Relaxed point defects in LaAl3 (P63/mmc)

Each is one defect in a periodic cell, named by the atoms that it adds and removes. Nearby atoms may have rearranged, and its site needn't be the most stable one. Unless it was free, the lattice is the bulk crystal's, which may come from another functional.

One interstitial N atom (Al54La18N), relaxed in r2SCAN with the lattice free:
73
Lattice="-8.4959 -4.9466 0 8.4959 -4.9467 0 0 0 18.1038" pbc="T T T"
Al -2.839 -4.946 0
Al 2.834 -4.946 0
Al 8.493 -4.947 0.013
La -0.003 -6.593 0.694
La -2.836 -1.656 0.703
La 2.83 -1.656 0.703
Al -2.832 -6.618 2.332
Al 2.827 -6.618 2.332
Al -7.064 -4.114 2.328
Al -4.271 -4.119 2.329
Al -1.403 -4.122 2.335
Al 1.398 -4.122 2.335
Al 4.266 -4.119 2.329
Al 7.059 -4.114 2.328
Al -0.003 -1.664 2.345
Al -0.003 -9.888 4.528
La -0.003 -6.596 4.528
Al -2.837 -4.944 4.528
Al 2.832 -4.944 4.528
Al -5.665 -3.299 4.528
Al -0.003 -3.309 4.528
Al 5.66 -3.299 4.528
La -2.833 -1.651 4.528
La 2.828 -1.651 4.528
Al -2.832 -6.618 6.723
Al 2.827 -6.618 6.723
Al -7.064 -4.114 6.728
Al -4.271 -4.119 6.726
Al -1.403 -4.122 6.72
Al 1.398 -4.122 6.72
Al 4.266 -4.119 6.726
Al 7.059 -4.114 6.728
Al -0.003 -1.664 6.71
La -0.003 -6.593 8.361
La -2.836 -1.656 8.353
La 2.83 -1.656 8.353
Al 8.493 -4.947 9.043
Al -2.839 -4.946 9.055
Al 2.834 -4.946 9.055
La -0.003 -3.299 9.706
La -2.826 -8.241 9.769
La 2.821 -8.241 9.769
Al -1.392 -5.758 11.335
Al 1.387 -5.758 11.335
Al -1.437 -0.842 11.327
Al 1.432 -0.842 11.327
Al -4.264 -5.78 11.378
Al 4.259 -5.78 11.378
Al -2.825 -3.284 11.401
Al 2.82 -3.284 11.401
Al -0.003 -8.251 11.493
N -0.003 -8.262 13.58
La -2.775 -8.242 13.58
La 2.769 -8.242 13.58
Al -5.684 -6.548 13.58
Al 5.679 -6.548 13.58
Al -0.003 -6.393 13.58
Al -2.814 -5.004 13.58
Al 2.809 -5.004 13.58
La -0.003 -3.299 13.58
Al -0.003 -0.229 13.58
Al -0.003 -8.251 15.666
Al -4.264 -5.78 15.781
Al -1.392 -5.758 15.824
Al 1.387 -5.758 15.824
Al 4.259 -5.78 15.781
Al -2.825 -3.284 15.759
Al 2.82 -3.284 15.759
Al -1.437 -0.842 15.832
Al 1.432 -0.842 15.832
La -2.826 -8.241 17.39
La 2.821 -8.241 17.39
La -0.003 -3.299 17.453
